Relaxed point defects in GaGeO3 (P-31m)

Each is one defect in a periodic cell, named by the atoms that it adds and removes. Nearby atoms may have rearranged, and its site needn't be the most stable one. Unless it was free, the lattice is the bulk crystal's, which may come from another functional.

In in place of one Ge atom (Ga16Ge15InO48, charge -1), loosely relaxed in r2SCAN:
80
Lattice="-4.956 -8.5841 0 -9.912 0 0 0 0 -11.69" pbc="T T T"
O -10.707 -7.113 -10.627
O -5.903 -6.942 -10.624
O -13.229 -5.75 -10.616
O -8.307 -5.717 -10.627
O -10.717 -4.339 -10.628
O -5.761 -4.247 -10.627
O -3.353 -2.867 -10.627
O -8.274 -2.835 -10.616
O -10.858 -1.643 -10.625
O -5.75 -1.47 -10.629
O -8.015 -0.001 -10.624
O -3.273 -0.001 -10.616
Ge -12.389 -4.293 -9.993
Ge -7.433 -4.292 -9.992
Ge -4.955 0 -9.994
In -9.911 -0.001 -9.921
Ge -7.429 -4.3 -7.573
Ge -2.473 -4.283 -7.572
Ge -4.965 0 -7.571
Ge 0 0.001 -7.494
O -11.596 -8.583 -6.915
O -9.071 -7.13 -6.935
O -6.591 -5.751 -6.915
O -11.552 -5.748 -6.936
O -9.113 -4.288 -6.936
O -4.157 -4.293 -6.936
O -6.597 -2.836 -6.936
O -1.636 -2.832 -6.915
O -4.113 -1.454 -6.936
O -6.642 -8.583 -6.833
O -4.114 -7.123 -6.833
O -9.068 -1.46 -6.834
Ga -9.912 -5.722 -5.86
Ga -4.956 -2.861 -5.86
Ga -7.437 -7.153 -5.81
Ga -12.389 -7.15 -5.811
Ga -4.954 -5.72 -5.811
Ga -9.91 -2.863 -5.81
Ga -7.433 -1.433 -5.81
Ga -2.481 -1.429 -5.811
O -10.751 -7.116 -4.744
O -5.807 -7.109 -4.691
O -8.285 -5.75 -4.745
O -3.315 -5.741 -4.726
O -10.701 -4.299 -4.745
O -5.745 -4.284 -4.745
O -8.272 -2.841 -4.725
O -3.329 -2.831 -4.744
O -5.794 -1.465 -4.745
O -0.85 -1.472 -4.692
O -8.211 0.001 -4.692
O -3.282 0.001 -4.726
Ge -9.92 -8.583 -4.115
Ge -4.956 -8.583 -4.099
Ge -7.43 -4.298 -4.115
Ge -2.474 -4.284 -4.116
Ge -12.401 -4.314 -1.74
Ge -7.444 -4.272 -1.74
Ge -9.911 0 -1.717
Ge -4.929 -0.001 -1.741
O -6.603 -5.729 -1.162
O -11.56 -2.857 -1.163
O -6.611 0 -1.163
O -14.028 -7.132 -1.09
O -9.047 -7.117 -1.133
O -11.548 -5.776 -1.135
O -9.135 -4.279 -1.133
O -4.179 -4.306 -1.133
O -6.593 -2.811 -1.133
O -9.071 -1.454 -1.091
O -4.09 -1.47 -1.135
O -1.676 -0.001 -1.09
Ga -12.37 -7.168 -0.013
Ga -7.43 -7.131 -0.012
Ga -9.91 -5.723 -0.041
Ga -4.976 -5.714 -0.012
Ga -9.932 -2.871 -0.013
Ga -4.954 -2.862 -0.041
Ga -2.474 -1.454 -0.013
Ga -7.414 -1.417 -0.013

In in place of one Ge atom (Ga16Ge15InO48, charge +1), loosely relaxed in r2SCAN:
80
Lattice="-4.956 -8.5841 0 -9.912 0 0 0 0 -11.69" pbc="T T T"
Ga -12.363 -7.158 -11.633
Ga -7.44 -7.127 -11.634
Ga -4.973 -5.702 -11.634
Ga -9.929 -2.88 -11.632
Ga -2.485 -1.455 -11.633
Ga -7.407 -1.424 -11.632
O -8.221 -8.583 -10.573
O -10.715 -7.104 -10.602
O -3.322 -5.755 -10.573
O -8.309 -5.725 -10.604
O -10.708 -4.333 -10.603
O -5.752 -4.248 -10.603
O -3.355 -2.855 -10.601
O -8.279 -2.826 -10.571
O -5.758 -1.475 -10.603
O -13.039 -8.583 -10.543
O -5.869 -6.999 -10.542
O -0.913 -1.581 -10.544
Ge -9.914 -8.582 -10.002
Ge -7.431 -4.294 -10
Ge -2.476 -4.288 -10.001
In -4.956 -8.582 -9.676
Ge -12.375 -4.268 -7.616
Ge -7.419 -4.318 -7.618
Ge -4.984 -0.001 -7.616
O -14.025 -7.127 -7.086
O -9.068 -1.462 -7.084
O -1.684 -0.001 -7.086
O -9.11 -7.123 -6.974
O -6.583 -5.766 -6.951
O -11.524 -5.72 -6.975
O -9.1 -4.329 -6.975
O -4.145 -4.257 -6.975
O -6.569 -2.868 -6.974
O -4.153 -1.464 -6.975
O -1.628 -2.821 -6.948
O -6.656 -0.001 -6.949
Ge -9.911 -0.002 -6.452
Ga -12.352 -7.102 -5.938
Ga -7.497 -7.148 -5.938
Ga -4.93 -5.665 -5.938
Ga -9.885 -2.921 -5.938
Ga -7.396 -1.484 -5.938
Ga -2.541 -1.438 -5.938
Ga -9.912 -5.724 -5.837
Ga -4.956 -2.863 -5.837
O -5.698 -7.299 -4.958
O -0.741 -1.285 -4.959
O -8.43 -0.001 -4.959
O -10.777 -7.135 -4.769
O -8.256 -5.766 -4.77
O -3.324 -5.758 -4.808
O -10.702 -4.269 -4.77
O -5.747 -4.317 -4.77
O -8.28 -2.828 -4.808
O -3.301 -2.818 -4.77
O -5.82 -1.45 -4.77
O -3.264 -0.001 -4.808
Ge -7.437 -4.286 -4.127
Ge -2.481 -4.299 -4.13
Ge -4.949 -0.001 -4.129
Ge 0 0 -3.856
Ge -12.393 -4.299 -1.714
Ge -7.437 -4.284 -1.716
Ge -4.947 0.001 -1.715
Ge -9.91 0 -1.456
O -11.59 -8.583 -1.11
O -6.666 -8.582 -1.058
O -9.05 -7.126 -1.108
O -4.1 -7.101 -1.057
O -11.556 -5.766 -1.109
O -6.593 -5.744 -1.111
O -9.125 -4.274 -1.108
O -4.169 -4.307 -1.108
O -6.601 -2.817 -1.108
O -1.638 -2.837 -1.11
O -9.054 -1.483 -1.058
O -4.094 -1.457 -1.109
Ga -9.91 -5.721 -0.046
Ga -4.955 -2.86 -0.046

In in place of one Ge atom (Ga16Ge15InO48, atomic moments summing to 0.8 μB), loosely relaxed in r2SCAN:
80
Lattice="-4.956 -8.5841 0 -9.912 0 0 0 0 -11.69" pbc="T T T"
Ga -12.36 -7.158 -11.682
Ga -7.444 -7.126 -11.683
Ga -4.975 -5.7 -11.683
Ga -9.93 -2.886 -11.683
Ga -2.489 -1.459 -11.683
Ga -7.404 -1.428 -11.683
O -10.702 -7.113 -10.625
O -5.918 -6.919 -10.559
O -13.234 -5.755 -10.601
O -8.313 -5.712 -10.626
O -10.721 -4.344 -10.626
O -5.765 -4.241 -10.626
O -3.358 -2.872 -10.625
O -8.278 -2.83 -10.601
O -0.96 -1.664 -10.561
O -5.746 -1.471 -10.627
O -7.991 -0.001 -10.56
O -3.267 -0.001 -10.602
Ge -7.434 -4.292 -9.99
Ge -2.479 -4.294 -9.99
Ge -4.954 0 -9.991
In -0.001 0.001 -10.017
Ge -12.384 -4.283 -7.576
Ge -7.428 -4.299 -7.577
Ge -4.964 0.001 -7.576
Ge -9.91 0 -7.407
O -11.599 -8.583 -6.923
O -6.66 -8.583 -6.921
O -9.071 -7.13 -6.937
O -4.102 -7.107 -6.921
O -6.588 -5.754 -6.924
O -11.549 -5.746 -6.938
O -9.111 -4.29 -6.937
O -4.155 -4.292 -6.938
O -6.594 -2.837 -6.938
O -1.633 -2.829 -6.923
O -9.057 -1.477 -6.921
O -4.114 -1.454 -6.938
Ga -9.911 -5.721 -5.857
Ga -4.955 -2.86 -5.857
Ga -12.368 -7.146 -5.823
Ga -7.449 -7.137 -5.824
Ga -4.96 -5.7 -5.824
Ga -9.915 -2.882 -5.822
Ga -7.412 -1.437 -5.823
Ga -2.493 -1.444 -5.823
O -5.793 -7.131 -4.752
O -0.836 -1.449 -4.753
O -8.236 0.001 -4.753
O -8.217 -8.583 -4.743
O -10.745 -7.12 -4.744
O -3.324 -5.758 -4.745
O -8.282 -5.744 -4.745
O -10.707 -4.301 -4.745
O -5.75 -4.282 -4.745
O -8.279 -2.825 -4.744
O -3.327 -2.838 -4.744
O -5.787 -1.461 -4.745
Ge -9.905 -8.583 -4.117
Ge -4.955 -8.582 -4.099
Ge -7.436 -4.286 -4.116
Ge -2.48 -4.296 -4.118
Ge -12.397 -4.306 -1.73
Ge -7.441 -4.28 -1.731
Ge -9.911 -0.002 -1.705
Ge -4.941 -0.001 -1.73
O -9.049 -7.122 -1.132
O -11.553 -5.773 -1.133
O -6.598 -5.74 -1.144
O -9.133 -4.277 -1.132
O -4.176 -4.308 -1.131
O -6.598 -2.813 -1.131
O -1.642 -2.845 -1.144
O -4.092 -1.466 -1.133
O -6.628 -0.001 -1.144
O -4.128 -7.15 -1.033
O -9.082 -1.438 -1.035
O -1.656 -0.001 -1.034
Ga -9.911 -5.724 -0.049
Ga -4.956 -2.863 -0.049

Zn in place of one Ga atom (Ga15Ge16O48Zn, charge -1), loosely relaxed in r2SCAN:
80
Lattice="-4.956 -8.5841 0 -9.912 0 0 0 0 -11.69" pbc="T T T"
O -10.756 -7.128 -10.599
O -8.28 -5.741 -10.596
O -10.686 -4.289 -10.589
O -8.292 -2.818 -10.586
O -3.312 -2.835 -10.594
O -10.762 -1.479 -10.589
O -5.797 -1.458 -10.6
O -8.236 -0.009 -10.596
O -3.277 -0.001 -10.6
O -5.846 -7.168 -10.539
O -13.172 -5.77 -10.539
O -5.765 -4.233 -10.538
Ge -12.377 -4.298 -9.975
Ge -7.438 -4.277 -9.973
Ge -4.958 -0.001 -9.985
Ge -0.014 -0.01 -9.976
Ge -7.44 -4.294 -7.577
Ge -2.477 -4.29 -7.576
Ge -9.911 -0.005 -7.575
Ge -4.957 -0.002 -7.58
O -9.072 -7.129 -6.942
O -4.116 -7.13 -6.938
O -11.549 -5.753 -6.94
O -6.595 -5.751 -6.939
O -9.123 -4.294 -6.938
O -4.16 -4.293 -6.937
O -6.594 -2.835 -6.941
O -1.637 -2.832 -6.937
O -9.068 -1.464 -6.939
O -4.115 -1.46 -6.943
O -6.639 0 -6.943
O -1.685 -0.002 -6.94
Ga -12.393 -7.154 -5.848
Ga -7.433 -7.154 -5.847
Ga -9.913 -5.724 -5.847
Ga -4.958 -5.725 -5.847
Ga -9.913 -2.863 -5.848
Ga -4.958 -2.865 -5.847
Ga -7.434 -1.432 -5.848
Ga -2.48 -1.432 -5.847
O -10.756 -7.127 -4.751
O -5.799 -7.129 -4.755
O -8.278 -5.752 -4.755
O -3.319 -5.749 -4.757
O -10.705 -4.294 -4.756
O -5.754 -4.293 -4.757
O -8.279 -2.83 -4.756
O -3.322 -2.834 -4.753
O -5.798 -1.458 -4.752
O -0.845 -1.462 -4.757
O -8.229 -0.002 -4.755
O -3.275 -0.001 -4.752
Ge -12.387 -4.293 -4.117
Ge -7.438 -4.289 -4.122
Ge -4.958 -0.001 -4.115
Ge -0.004 -0.005 -4.118
Ge -7.45 -4.299 -1.715
Ge -2.477 -4.278 -1.718
Ge -9.9 -0.011 -1.717
Ge -4.957 -0.002 -1.707
O -13.982 -7.169 -1.155
O -6.652 -5.772 -1.155
O -4.148 -4.233 -1.152
O -9.073 -7.13 -1.092
O -11.546 -5.744 -1.097
O -9.141 -4.29 -1.105
O -11.535 -2.819 -1.105
O -6.602 -2.838 -1.096
O -9.063 -1.481 -1.107
O -4.117 -1.46 -1.094
O -6.638 -0.001 -1.092
O -1.678 -0.008 -1.097
Ga -12.424 -7.137 -0.002
Ga -7.405 -7.136 -0.002
Ga -9.914 -5.728 -0.001
Zn -4.957 -5.723 0
Ga -9.913 -2.862 -0.002
Ga -4.957 -2.899 -0.001
Ga -7.433 -1.431 -0.001
Ga -2.482 -1.431 -0.002

Zn in place of one Ga atom (Ga15Ge16O48Zn, charge +1, atomic moments summing to 1.8 μB), loosely relaxed in r2SCAN:
80
Lattice="-4.956 -8.5841 0 -9.912 0 0 0 0 -11.69" pbc="T T T"
O -8.231 -8.583 -10.597
O -5.818 -7.155 -10.567
O -10.762 -7.127 -10.599
O -13.205 -5.753 -10.562
O -8.278 -5.749 -10.59
O -10.698 -4.294 -10.597
O -5.763 -4.268 -10.557
O -8.289 -2.823 -10.588
O -3.319 -2.839 -10.597
O -5.798 -1.461 -10.599
O -0.85 -1.47 -10.601
O -8.238 -0.004 -10.603
Ge -12.377 -4.285 -9.975
Ge -7.448 -4.283 -9.977
Ge -9.919 -0.016 -9.973
Ge -4.96 0.001 -9.976
Ge -12.389 -4.295 -7.553
Ge -7.434 -4.293 -7.557
Ge -9.91 -0.001 -7.561
Ge -4.956 -0.002 -7.571
O -9.072 -7.129 -6.941
O -4.115 -7.127 -6.936
O -11.546 -5.753 -6.942
O -6.591 -5.753 -6.946
O -9.12 -4.294 -6.944
O -4.16 -4.292 -6.941
O -6.592 -2.834 -6.945
O -1.636 -2.833 -6.942
O -9.069 -1.46 -6.938
O -4.114 -1.461 -6.943
O -6.639 -0.001 -6.941
O -1.682 0.001 -6.937
Ga -12.388 -7.157 -5.847
Ga -7.437 -7.156 -5.848
Ga -9.909 -5.729 -5.846
Ga -4.957 -5.725 -5.847
Ga -9.909 -2.861 -5.847
Ga -4.957 -2.859 -5.847
Ga -7.432 -1.431 -5.848
Ga -2.482 -1.427 -5.848
O -10.755 -7.125 -4.751
O -13.23 -5.75 -4.754
O -8.273 -5.75 -4.757
O -10.705 -4.294 -4.753
O -5.751 -4.293 -4.757
O -8.276 -2.833 -4.756
O -3.32 -2.833 -4.753
O -5.798 -1.459 -4.753
O -0.844 -1.461 -4.751
O -3.275 -0.001 -4.753
O -5.8 -7.126 -4.748
O -8.227 -0.002 -4.749
Ge -7.434 -4.291 -4.132
Ge -2.478 -4.291 -4.139
Ge -4.957 0 -4.123
Ge 0 -0.001 -4.138
Ge -12.378 -4.284 -1.719
Ge -7.451 -4.289 -1.722
Ge -9.911 -0.016 -1.715
Ge -4.957 -0.004 -1.717
O -11.597 -8.583 -1.095
O -14.012 -7.148 -1.136
O -9.069 -7.129 -1.096
O -6.627 -5.753 -1.125
O -11.553 -5.747 -1.093
O -9.132 -4.293 -1.093
O -4.149 -4.267 -1.128
O -6.6 -2.841 -1.091
O -1.634 -2.827 -1.095
O -9.067 -1.475 -1.106
O -4.118 -1.464 -1.094
O -1.684 -0.002 -1.104
Ga -12.407 -7.152 -0.002
Ga -7.421 -7.147 -0.001
Ga -9.912 -5.734 -0.002
Zn -4.958 -5.724 -0.001
Ga -9.913 -2.862 -0.002
Ga -4.962 -2.877 -0.001
Ga -7.432 -1.43 -0.002
Ga -2.487 -1.425 -0.001

Zn in place of one Ga atom (Ga15Ge16O48Zn, charge +3), loosely relaxed in r2SCAN:
80
Lattice="-4.956 -8.5841 0 -9.912 0 0 0 0 -11.69" pbc="T T T"
Ga -7.417 -7.147 -11.668
Ga -7.416 -1.421 -11.672
O -13.123 -5.648 -10.766
O -3.257 -2.931 -10.777
O -10.715 -4.29 -10.666
O -13.189 -8.581 -10.583
O -10.754 -7.122 -10.6
O -8.262 -5.743 -10.578
O -5.743 -4.273 -10.595
O -8.274 -2.819 -10.58
O -10.764 -1.484 -10.606
O -5.775 -1.476 -10.606
O -3.261 -0.012 -10.592
O -5.811 -7.158 -10.541
Ge -7.423 -4.279 -9.991
Ge -9.921 -0.024 -9.986
Ge -4.95 -0.004 -9.977
Ge -12.347 -4.286 -9.941
Ge -14.864 -8.581 -7.552
Ge -7.447 -4.296 -7.551
Ge -2.487 -4.283 -7.58
Ge -4.954 -0.017 -7.576
O -9.079 -7.128 -6.953
O -6.645 0 -6.954
O -4.115 -7.117 -6.923
O -6.595 -5.752 -6.95
O -9.135 -4.294 -6.927
O -6.597 -2.845 -6.945
O -9.078 -1.465 -6.945
O -4.11 -1.478 -6.922
O -1.68 -0.007 -6.945
O -11.596 -5.679 -6.801
O -4.089 -4.291 -6.786
O -1.682 -2.897 -6.786
Ga -7.451 -7.163 -5.865
Ga -7.427 -1.428 -5.864
Ga -12.388 -7.203 -5.825
Ga -9.881 -5.756 -5.825
Ga -4.995 -5.751 -5.816
Ga -9.881 -2.849 -5.814
Ga -4.994 -2.827 -5.808
Ga -2.5 -1.387 -5.809
O -10.762 -7.124 -4.759
O -8.26 -5.752 -4.753
O -5.76 -4.298 -4.757
O -0.845 -1.458 -4.75
O -8.244 -0.021 -4.752
O -8.241 -8.567 -4.749
O -5.818 -7.145 -4.747
Ge -2.485 -4.299 -4.706
O -8.264 -2.831 -4.749
O -5.817 -1.444 -4.746
O -3.354 -5.807 -4.635
O -10.655 -4.298 -4.636
O -3.351 -2.791 -4.617
Ge -9.924 -8.574 -4.109
Ge -7.434 -4.294 -4.132
Ge -0.007 -0.006 -4.132
Ge -9.906 -8.577 -1.725
Ge -7.459 -4.295 -1.713
Ge -9.894 -0.003 -1.706
O -4.223 -4.234 -1.312
O -11.506 -5.773 -1.199
O -11.502 -2.799 -1.186
O -6.619 -8.564 -1.105
O -14.012 -7.138 -1.119
O -9.053 -7.135 -1.083
O -6.648 -5.762 -1.144
O -9.124 -4.288 -1.078
Ge -2.51 -4.287 -1.086
O -6.626 -2.832 -1.112
O -9.05 -1.453 -1.093
O -4.107 -1.45 -1.106
O -6.635 -0.009 -1.092
Ga -4.988 -2.855 -0.073
Ga -12.377 -7.183 -0.026
Ga -9.88 -5.756 -0.011
Zn -4.992 -5.729 -0.036
Ga -9.877 -2.842 -0.016
Ga -2.479 -1.385 -0.045

Zn in place of one Ga atom (Ga15Ge16O48Zn, atomic moments summing to 0.9 μB), relaxed in r2SCAN:
80
Lattice="-4.956 -8.5841 0 -9.912 0 0 0 0 -11.69" pbc="T T T"
Ga -12.409 -7.138 -11.684
O -5.828 -7.159 -10.556
O -10.754 -7.13 -10.597
O -8.278 -5.747 -10.594
O -10.691 -4.292 -10.592
O -5.763 -4.262 -10.555
O -8.288 -2.822 -10.591
O -3.318 -2.839 -10.596
O -10.76 -1.473 -10.595
O -5.796 -1.464 -10.602
O -8.238 -0.007 -10.599
O -3.272 0 -10.6
O -13.189 -5.764 -10.549
Ge -12.378 -4.295 -9.972
Ge -7.446 -4.284 -9.978
Ge -4.956 -0.004 -9.979
Ge -0.009 -0.014 -9.973
Ge -7.434 -4.293 -7.566
Ge -2.476 -4.289 -7.571
Ge -9.912 -0.004 -7.567
Ge -4.956 -0.002 -7.573
O -9.071 -7.127 -6.943
O -4.117 -7.13 -6.938
O -6.592 -5.752 -6.942
O -11.549 -5.75 -6.941
O -9.118 -4.293 -6.942
O -4.16 -4.292 -6.938
O -6.592 -2.836 -6.942
O -1.637 -2.831 -6.936
O -9.068 -1.461 -6.939
O -4.114 -1.46 -6.943
O -6.641 0 -6.943
O -1.683 0 -6.938
Ga -12.387 -7.153 -5.849
Ga -7.438 -7.156 -5.847
Ga -9.914 -5.727 -5.849
Ga -4.954 -5.722 -5.847
Ga -9.915 -2.863 -5.847
Ga -4.954 -2.86 -5.846
Ga -7.431 -1.429 -5.848
Ga -2.482 -1.431 -5.845
O -10.755 -7.126 -4.751
O -5.799 -7.126 -4.753
O -13.231 -5.75 -4.755
O -8.275 -5.749 -4.757
O -10.703 -4.294 -4.755
O -5.755 -4.293 -4.756
O -8.277 -2.831 -4.756
O -3.32 -2.835 -4.75
O -5.799 -1.46 -4.752
O -0.841 -1.457 -4.752
O -8.229 0 -4.753
O -3.273 -0.001 -4.751
Ge -12.387 -4.293 -4.124
Ge -7.437 -4.29 -4.125
Ge -4.958 -0.001 -4.12
Ge 0 0 -4.128
Ge -7.45 -4.295 -1.721
Ge -2.474 -4.282 -1.719
Ge -9.91 -0.014 -1.716
Ge -4.96 0 -1.714
O -11.6 -8.58 -1.09
O -14.006 -7.153 -1.136
O -9.072 -7.128 -1.093
O -6.639 -5.761 -1.139
O -11.551 -5.748 -1.098
O -9.134 -4.291 -1.1
O -4.154 -4.254 -1.142
O -6.602 -2.841 -1.094
O -1.63 -2.822 -1.102
O -9.066 -1.475 -1.103
O -4.118 -1.458 -1.097
O -1.682 -0.005 -1.099
Ga -7.417 -7.143 -0.003
Ga -9.917 -5.729 -0.002
Zn -4.956 -5.723 0
Ga -9.917 -2.865 -0.002
Ga -4.953 -2.886 -0.007
Ga -7.43 -1.429 -0.003
Ga -2.487 -1.433 -0.002

Zn in place of one Ga atom (Ga15Ge16O48Zn, charge +2, atomic moments summing to 0.9 μB), loosely relaxed in r2SCAN:
80
Lattice="-4.956 -8.5841 0 -9.912 0 0 0 0 -11.69" pbc="T T T"
Ga -7.408 -7.146 -11.669
Ga -7.424 -1.426 -11.671
O -13.112 -5.627 -10.79
O -3.265 -2.917 -10.756
O -10.71 -4.29 -10.657
O -13.186 -8.577 -10.584
O -10.757 -7.12 -10.603
O -8.264 -5.747 -10.578
O -5.743 -4.264 -10.591
O -8.275 -2.819 -10.575
O -10.765 -1.488 -10.6
O -5.779 -1.471 -10.602
O -3.265 -0.009 -10.588
O -5.813 -7.162 -10.542
Ge -7.425 -4.281 -9.979
Ge -9.92 -0.024 -9.973
Ge -4.953 -0.002 -9.979
Ge -12.343 -4.276 -9.94
Ge -14.862 -8.579 -7.566
Ge -7.45 -4.293 -7.563
Ge -2.484 -4.289 -7.581
Ge -4.953 -0.017 -7.577
O -9.079 -7.13 -6.956
O -6.594 -5.75 -6.953
O -6.643 0.001 -6.954
O -4.112 -7.113 -6.921
O -9.141 -4.293 -6.926
O -6.595 -2.84 -6.949
O -9.077 -1.464 -6.946
O -4.109 -1.479 -6.923
O -1.682 -0.006 -6.949
O -11.593 -5.683 -6.8
O -4.084 -4.292 -6.786
O -1.682 -2.902 -6.787
Ga -7.443 -7.158 -5.868
Ga -7.434 -1.43 -5.865
Ga -12.395 -7.207 -5.821
Ga -9.872 -5.752 -5.823
Ga -5.002 -5.754 -5.815
Ga -9.872 -2.842 -5.815
Ga -5.003 -2.829 -5.812
Ga -2.491 -1.379 -5.815
O -8.242 -8.565 -4.751
O -10.762 -7.122 -4.758
O -8.26 -5.753 -4.755
O -5.756 -4.295 -4.759
O -8.262 -2.831 -4.75
O -0.848 -1.462 -4.753
O -8.241 -0.021 -4.751
O -5.817 -7.146 -4.748
Ge -2.487 -4.293 -4.707
O -5.816 -1.44 -4.747
O -3.352 -5.802 -4.631
O -10.658 -4.296 -4.633
O -3.353 -2.785 -4.623
Ge -9.922 -8.573 -4.11
Ge -7.431 -4.293 -4.12
Ge -0.008 -0.01 -4.121
Ge -7.462 -4.295 -1.725
Ge -9.898 -0.004 -1.719
Ge -4.947 0.001 -1.723
O -4.22 -4.225 -1.318
O -11.499 -5.784 -1.207
O -11.509 -2.812 -1.172
O -6.622 -8.57 -1.102
O -14.003 -7.142 -1.125
O -9.054 -7.141 -1.084
O -6.657 -5.765 -1.147
O -9.129 -4.289 -1.079
Ge -2.513 -4.305 -1.077
O -6.626 -2.831 -1.109
O -9.053 -1.455 -1.095
O -4.106 -1.453 -1.099
O -6.631 -0.015 -1.096
Ga -4.995 -2.863 -0.069
Ga -12.384 -7.192 -0.031
Ga -9.869 -5.754 -0.012
Zn -5.004 -5.734 -0.041
Ga -9.871 -2.839 -0.014
Ga -2.473 -1.384 -0.035

Bi in place of one Ge atom (BiGa16Ge15O48, charge +1), loosely relaxed in r2SCAN:
80
Lattice="-4.956 -8.5841 0 -9.912 0 0 0 0 -11.69" pbc="T T T"
O -5.829 -7.07 -10.689
O -0.873 -1.513 -10.687
O -8.163 0 -10.685
O -10.732 -7.116 -10.609
O -3.325 -5.759 -10.593
O -8.293 -5.736 -10.611
O -10.71 -4.315 -10.611
O -5.753 -4.269 -10.61
O -8.281 -2.824 -10.592
O -3.338 -2.847 -10.61
O -5.775 -1.466 -10.611
O -3.261 0 -10.593
Ge -9.907 -8.583 -9.999
Ge -7.435 -4.289 -9.999
Ge -2.48 -4.295 -9.999
Bi -4.956 -8.583 -9.517
Ge -12.374 -4.267 -7.604
Ge -7.417 -4.319 -7.605
Ge -4.983 0 -7.605
O -9.105 -7.126 -6.96
O -4.107 -7.113 -6.99
O -11.528 -5.721 -6.962
O -9.098 -4.324 -6.963
O -4.142 -4.261 -6.961
O -6.573 -2.865 -6.963
O -9.062 -1.47 -6.996
O -4.148 -1.46 -6.962
O -1.698 0.001 -6.99
O -6.581 -5.768 -6.939
O -1.627 -2.819 -6.938
O -6.655 0.001 -6.939
Ge -9.911 -0.001 -6.371
Ga -12.354 -7.104 -5.9
Ga -7.493 -7.148 -5.898
Ga -4.929 -5.668 -5.899
Ga -9.886 -2.916 -5.903
Ga -7.398 -1.48 -5.903
Ga -2.537 -1.436 -5.899
Ga -9.911 -5.723 -5.839
Ga -4.955 -2.862 -5.839
O -5.705 -7.286 -4.912
O -10.658 -1.296 -4.916
O -8.416 -0.001 -4.917
O -10.774 -7.128 -4.755
O -8.263 -5.765 -4.756
O -13.23 -5.75 -4.775
O -10.698 -4.273 -4.757
O -5.742 -4.311 -4.756
O -8.276 -2.832 -4.778
O -3.307 -2.817 -4.755
O -5.817 -1.455 -4.757
O -3.273 -0.001 -4.774
Ge -12.389 -4.292 -4.127
Ge -7.434 -4.29 -4.128
Ge -4.956 0 -4.127
Ge 0.001 0 -3.82
Ge -12.393 -4.299 -1.734
Ge -7.437 -4.285 -1.734
Ge -4.948 0 -1.734
Ge -9.911 0 -1.412
O -9.067 -7.123 -1.117
O -4.085 -7.078 -1.131
O -11.546 -5.755 -1.118
O -6.595 -5.744 -1.138
O -9.121 -4.291 -1.117
O -4.165 -4.293 -1.117
O -6.591 -2.83 -1.116
O -1.639 -2.84 -1.137
O -9.041 -1.507 -1.13
O -4.11 -1.462 -1.118
O -6.632 0.001 -1.136
O -1.739 0 -1.131
Ga -12.361 -7.147 -0.003
Ga -7.453 -7.131 -0.005
Ga -9.911 -5.723 -0.03
Ga -4.964 -5.694 -0.005
Ga -9.921 -2.889 -0.004
Ga -4.956 -2.861 -0.03
Ga -2.497 -1.452 -0.004
Ga -7.404 -1.436 -0.003

Bi in place of one Ge atom (BiGa16Ge15O48, charge -1), loosely relaxed in r2SCAN:
80
Lattice="-4.956 -8.5841 0 -9.912 0 0 0 0 -11.69" pbc="T T T"
Ga -12.327 -7.161 -11.675
Ga -7.457 -7.098 -11.671
Ga -4.992 -5.675 -11.671
Ga -9.951 -2.912 -11.673
Ga -2.503 -1.49 -11.675
Ga -7.372 -1.422 -11.672
O -10.641 -7.09 -10.685
O -8.361 -5.672 -10.683
O -10.735 -4.409 -10.688
O -5.775 -4.18 -10.683
O -3.408 -2.915 -10.685
O -5.683 -1.491 -10.687
O -13.231 -5.751 -10.617
O -8.277 -2.833 -10.613
O -3.271 -0.002 -10.616
O -12.697 -8.581 -10.474
O -6.037 -6.71 -10.47
O -1.089 -1.882 -10.473
Bi -9.911 -0.005 -10.159
Ge -7.424 -4.309 -10.017
Ge -2.469 -4.277 -10.017
Ge -4.973 0.001 -10.016
Ge -7.424 -4.308 -7.594
Ge -2.468 -4.275 -7.595
Ge -4.975 0.001 -7.595
Ge -4.957 -8.581 -7.495
O -9.074 -7.134 -6.951
O -11.552 -5.742 -6.953
O -9.108 -4.29 -6.952
O -4.152 -4.292 -6.951
O -6.597 -2.841 -6.952
O -4.117 -1.45 -6.953
O -11.6 -8.583 -6.919
O -6.589 -5.754 -6.919
O -1.634 -2.829 -6.92
O -6.649 -8.583 -6.837
O -4.109 -7.117 -6.837
O -9.066 -1.465 -6.84
Ga -9.912 -5.722 -5.879
Ga -4.956 -2.861 -5.879
Ga -7.44 -7.153 -5.82
Ga -12.387 -7.147 -5.82
Ga -4.953 -5.717 -5.819
Ga -9.908 -2.865 -5.821
Ga -7.431 -1.435 -5.821
Ga -2.484 -1.43 -5.82
O -10.752 -7.112 -4.758
O -8.287 -5.753 -4.758
O -10.696 -4.299 -4.759
O -5.741 -4.283 -4.758
O -3.332 -2.828 -4.757
O -5.796 -1.469 -4.759
O -5.806 -7.111 -4.685
O -3.314 -5.74 -4.736
O -8.271 -2.841 -4.734
O -0.849 -1.471 -4.687
O -8.213 0 -4.687
O -3.282 0 -4.735
Ge -9.925 -8.583 -4.137
Ge -7.428 -4.302 -4.136
Ge -2.471 -4.28 -4.137
Ge 0 0.001 -4.1
Ge -12.398 -4.309 -1.764
Ge -7.442 -4.279 -1.763
Ge -4.938 -0.001 -1.764
Ge -9.911 -0.002 -1.697
O -9.024 -7.122 -1.192
O -11.564 -5.795 -1.197
O -6.6 -5.736 -1.177
O -9.144 -4.257 -1.191
O -4.189 -4.33 -1.193
O -1.645 -2.851 -1.182
O -6.61 -2.793 -1.191
O -4.068 -1.467 -1.196
O -6.62 0 -1.181
O -4.137 -7.167 -0.968
O -9.091 -1.422 -0.969
O -1.637 -0.001 -0.968
Ga -9.911 -5.724 -0.145
Ga -4.956 -2.863 -0.145
